Relaxed structures: P42/nmc HfO2(100) on I-43d Bi4Si3O12(110)

4 cells of HfO2(100) on 1 of Bi4Si3O12(110), with [021] along [1-1-1]; the film is strained by +1.6% and −0.6% in the plane and −0.7% along its normal. The learned potential PET-MAD placed the film on the substrate, for up to three pairs of terminations. DFT then relaxed up to 6 Å on each side of the interface, with the rest of the substrate held and the rest of the film rigid, and the same atoms of each slab alone.

The interface (20 Bi, 44 Hf, 148 O and 15 Si atoms), relaxed in r2SCAN+rVV10:
227
Lattice="8.8671 0 0 -2.9557 8.3599 0 0 0 51.2" pbc="T T F"
O -1.236 4.658 6.83
Bi 5.412 4.82 7.546
O 4.098 3.221 7.79
O -0.188 2.297 7.974
Si -0.736 3.811 8.105
Bi 0.673 7.048 8.447
O 4.181 0.701 8.698
O 6.651 3.698 8.87
O 4.493 8.1 8.945
Si 3.809 2.229 9.045
O 0.283 4.697 9.052
Bi 0.358 1.004 9.493
O 2.231 2.367 9.482
O 2.39 6.398 9.474
O 4.858 5.55 9.627
Si 3.929 6.907 9.849
O -0.508 7.369 10.165
O 4.603 2.641 10.431
Bi 1.614 4.24 10.732
Bi 6.086 4.132 11.017
O 0.068 2.558 11.231
O 3.819 7.352 11.413
Si -0.735 6.8 11.684
Bi 4.887 0.674 11.95
O 0.095 5.418 11.922
O 6.554 6.495 11.889
O 6.561 2.07 12.222
O 4.516 4.595 12.474
Si -0.73 2.074 12.611
O -0.198 7.901 12.763
O -0.198 0.612 13.028
Bi 4.912 6.947 13.239
O 3.863 2.047 13.308
O 2.121 4.018 13.278
Si 3.695 3.657 13.506
O 2.758 8.207 13.823
O -0.571 3.067 13.897
Bi 1.957 0.736 14.411
Bi 0.479 4.916 14.411
O -2.049 7.246 14.926
O 4.236 4.027 15
Si 2.217 7.837 15.316
O 2.385 6.227 15.514
O 0.643 8.198 15.545
Bi 6.39 2.767 15.584
O -1.676 4.792 15.795
O 1.28 3.721 16.06
Si -2.217 6.27 16.221
O 6.037 0.357 16.383
O 5.076 6.287 16.648
O 1.604 1.249 16.898
O 8.032 2.234 16.928
Bi 3.434 4.857 16.858
Si 0.739 2.612 17.126
O 5.34 3.246 17.443
O -1.352 6.754 17.517
Bi 2.997 0 18.031
Bi 7.431 0 18.031
O 3.081 6.754 18.546
O 0.907 3.246 18.62
Si 5.172 2.612 18.936
O 3.599 2.234 19.134
O 6.037 1.249 19.165
Bi -0.999 4.857 19.204
O 0.643 6.287 19.415
O 1.706 0.348 19.756
Si 2.205 6.283 19.839
O 5.764 3.689 19.998
O 2.811 4.83 20.25
O 6.585 6.226 20.212
Bi 1.968 2.787 20.488
O 5.152 8.355 20.482
Si -2.185 7.773 20.72
O 2.255 7.328 21.113
O -0.125 4.332 21.427
Bi 6.457 0.85 21.564
Bi 4.905 4.879 21.607
O 3.956 2.937 21.942
O -1.665 7.766 22.241
O -0.678 2.046 22.791
Si -0.743 3.715 22.808
O 6.48 3.945 22.86
Bi 1.085 6.806 23.046
O 4.308 0.636 23.085
O 2.951 5.623 23.1
O 4.327 7.92 23.129
O 1.896 1.934 23.187
Si 3.472 2.035 23.207
Bi 0.446 0.534 23.97
Si 3.797 6.657 24.042
O -0.168 4.236 24.243
O 3.894 2.757 24.627
O 5.1 5.999 24.684
Bi 6.052 2.563 24.77
O 2.524 7.285 24.883
O 0.84 1.745 26.102
O 6.432 4.012 26.181
O 4.873 8.265 26.299
Hf -0.167 4.319 26.391
O -1.033 6.163 26.384
O 3.494 0.011 26.49
Hf 2.862 2.129 26.549
O 1.854 4.03 26.515
O 5.214 1.739 26.585
Hf 5.719 6.16 26.652
Hf 2.811 8.076 26.799
O 3.691 6.14 27.076
Hf -0.085 1.029 27.879
O -0.797 3.082 27.962
Hf -0.238 7.331 28.038
O 3.715 3.248 28.07
O 2.084 1.198 28.211
Hf 5.788 2.93 28.249
O 0.461 5.296 28.23
O -2.377 7.43 28.235
Hf 2.522 5.022 28.277
O 5.659 5.013 28.331
O 6.708 0.874 28.411
O 1.93 7.28 28.419
O 4.75 1.64 29.933
O 1.824 3.729 29.944
O 0.293 1.635 29.964
Hf -0.281 3.909 30.033
O 3.408 5.758 29.998
O 0.11 7.982 30.006
Hf 2.689 1.804 30.088
O 6.47 3.46 30.061
Hf 5.706 6.089 30.106
Hf 2.829 8.158 30.104
O -1.167 5.728 30.216
O 4.776 7.837 30.304
Hf -0.23 0.78 31.817
O 2.131 0.984 31.817
O 6.57 0.993 31.817
Hf 5.681 2.87 31.817
O -0.825 3.074 31.817
O 3.615 3.083 31.817
Hf 2.726 4.96 31.817
O 0.659 5.173 31.817
O 5.086 5.164 31.817
Hf -0.23 7.05 31.817
O -2.297 7.263 31.817
O 2.131 7.254 31.817
O 0.379 1.632 33.587
O 4.804 1.625 33.587
Hf 2.736 1.838 33.588
O 1.849 3.715 33.587
O 6.291 3.722 33.587
Hf -0.219 3.928 33.588
O -1.107 5.805 33.587
O 3.335 5.812 33.587
Hf 5.692 6.018 33.588
O 0.379 7.902 33.587
O 4.804 7.895 33.587
Hf 2.736 8.108 33.588
Hf -0.23 0.78 35.358
O 2.131 0.984 35.358
O 6.57 0.993 35.358
Hf 5.681 2.87 35.358
O -0.825 3.074 35.358
O 3.615 3.083 35.358
Hf 2.726 4.96 35.358
O 0.659 5.173 35.358
O 5.086 5.164 35.358
Hf -0.23 7.05 35.358
O -2.297 7.263 35.358
O 2.131 7.254 35.358
O 0.379 1.632 37.128
O 4.804 1.625 37.128
Hf 2.736 1.838 37.129
O 1.849 3.715 37.128
O 6.291 3.722 37.128
Hf -0.219 3.928 37.129
O -1.107 5.805 37.128
O 3.335 5.812 37.128
Hf 5.692 6.018 37.129
O 0.379 7.902 37.128
O 4.804 7.895 37.128
Hf 2.736 8.108 37.129
Hf -0.23 0.78 38.899
O 2.131 0.984 38.899
O 6.57 0.993 38.899
Hf 5.681 2.87 38.899
O -0.825 3.074 38.899
O 3.615 3.083 38.899
Hf 2.726 4.96 38.899
O 0.659 5.173 38.899
O 5.086 5.164 38.899
Hf -0.23 7.05 38.899
O -2.297 7.263 38.899
O 2.131 7.254 38.899
O 4.773 1.589 40.56
Hf 2.759 1.882 40.568
O 1.817 3.679 40.56
Hf -0.197 3.972 40.568
O -1.139 5.769 40.56
Hf 5.715 6.062 40.568
O 4.773 7.859 40.56
Hf 2.759 8.152 40.568
O 0.357 1.598 40.723
O 6.269 3.688 40.723
O 3.313 5.778 40.723
O 0.357 7.868 40.723
O 2.263 1.164 42.476
O 6.721 1.201 42.498
O -0.693 3.254 42.476
O 3.765 3.291 42.498
O 5.219 5.344 42.476
O 0.809 5.381 42.498
O 2.263 7.434 42.476
O -2.147 7.471 42.498
Hf 0.009 1.113 42.747
Hf 5.92 3.203 42.747
Hf 2.965 5.293 42.747
Hf 0.009 7.383 42.747
Hf 5.947 0.111 44.019
Hf 2.991 2.201 44.019
Hf 0.036 4.291 44.019
Hf 5.947 6.381 44.019
O 3.727 0.098 44.285
O 5.118 2.07 44.339
O 0.771 2.188 44.285
O 2.163 4.16 44.339
O 6.682 4.278 44.285
O -0.793 6.25 44.339
O 3.726 6.368 44.285
O 5.118 8.34 44.339

The strained slab of P42/nmc HfO2(100) alone (44 Hf and 88 O atoms), relaxed in r2SCAN+rVV10:
132
Lattice="8.8671 0 0 -2.9557 8.3599 0 0 0 32" pbc="T T F"
O 8.077 0.125 7.037
O 5.121 2.216 7.037
O 2.166 4.305 7.037
O -0.79 6.396 7.037
O 3.728 0.243 7.083
O 0.771 2.334 7.083
O 6.684 4.423 7.082
O 3.727 6.515 7.083
Hf 5.949 0.253 7.351
Hf 2.995 2.344 7.351
Hf 0.038 4.433 7.351
Hf 5.951 6.524 7.351
Hf 0.009 1.255 8.62
Hf 5.92 3.345 8.62
Hf 2.964 5.435 8.62
Hf 0.009 7.525 8.62
O 2.259 1.303 8.883
O 6.719 1.341 8.873
O -0.696 3.392 8.884
O 3.763 3.43 8.873
O 0.808 5.52 8.872
O 5.215 5.483 8.883
O -2.148 7.61 8.873
O 2.259 7.572 8.884
O 0.363 1.755 10.64
O 6.274 3.846 10.64
O 3.319 5.935 10.64
O 0.363 8.026 10.64
O 4.784 1.74 10.794
Hf 2.768 2.024 10.786
O 1.828 3.829 10.794
Hf -0.187 4.114 10.786
O -1.127 5.92 10.794
Hf 5.724 6.204 10.786
O 4.784 8.009 10.794
Hf 2.768 8.294 10.786
Hf -0.226 0.924 12.459
O 2.135 1.128 12.458
O 6.575 1.137 12.458
Hf 5.686 3.014 12.459
O -0.821 3.218 12.458
O 3.619 3.227 12.458
Hf 2.73 5.104 12.459
O 0.663 5.317 12.458
O 5.091 5.308 12.458
Hf -0.226 7.194 12.459
O -2.293 7.407 12.458
O 2.135 7.398 12.458
O 0.383 1.776 14.229
O 4.808 1.769 14.229
Hf 2.74 1.982 14.229
O 1.853 3.859 14.229
O 6.295 3.866 14.229
Hf -0.215 4.072 14.229
O -1.103 5.949 14.229
O 3.339 5.956 14.229
Hf 5.696 6.162 14.229
O 0.383 8.046 14.229
O 4.808 8.039 14.229
Hf 2.74 8.252 14.229
Hf -0.226 0.924 15.999
O 2.135 1.128 15.999
O 6.575 1.137 15.999
Hf 5.686 3.014 15.999
O -0.821 3.218 15.999
O 3.619 3.227 15.999
Hf 2.73 5.104 15.999
O 0.663 5.317 15.999
O 5.091 5.308 15.999
Hf -0.226 7.194 15.999
O -2.293 7.407 15.999
O 2.135 7.398 15.999
O 0.383 1.776 17.77
O 4.808 1.769 17.769
Hf 2.74 1.982 17.77
O 1.853 3.859 17.769
O 6.295 3.866 17.77
Hf -0.215 4.072 17.77
O -1.103 5.949 17.769
O 3.339 5.956 17.77
Hf 5.696 6.162 17.77
O 0.383 8.046 17.77
O 4.808 8.039 17.769
Hf 2.74 8.252 17.77
Hf -0.226 0.924 19.54
O 2.135 1.128 19.54
O 6.575 1.137 19.54
Hf 5.686 3.014 19.54
O -0.821 3.218 19.54
O 3.619 3.227 19.54
Hf 2.73 5.104 19.54
O 0.663 5.317 19.54
O 5.091 5.308 19.54
Hf -0.226 7.194 19.54
O -2.293 7.407 19.54
O 2.135 7.398 19.54
O 4.777 1.733 21.201
Hf 2.763 2.026 21.21
O 1.821 3.823 21.201
Hf -0.193 4.116 21.21
O -1.135 5.913 21.201
Hf 5.719 6.206 21.21
O 4.777 8.003 21.201
Hf 2.763 8.296 21.21
O 0.361 1.742 21.364
O 6.273 3.832 21.364
O 3.317 5.922 21.364
O 0.361 8.012 21.364
O 2.267 1.308 23.117
O 6.725 1.345 23.139
O -0.689 3.398 23.117
O 3.769 3.435 23.139
O 0.813 5.525 23.139
O 5.223 5.488 23.117
O -2.142 7.615 23.139
O 2.267 7.578 23.117
Hf 0.013 1.257 23.389
Hf 5.924 3.347 23.389
Hf 2.969 5.437 23.389
Hf 0.013 7.527 23.389
Hf 5.951 0.255 24.661
Hf 2.995 2.345 24.661
Hf 0.04 4.435 24.661
Hf 5.951 6.525 24.661
O 3.731 0.242 24.926
O 0.775 2.332 24.926
O 6.686 4.422 24.926
O 3.731 6.512 24.926
O 8.078 0.124 24.981
O 5.122 2.214 24.981
O 2.167 4.304 24.981
O -0.789 6.394 24.981
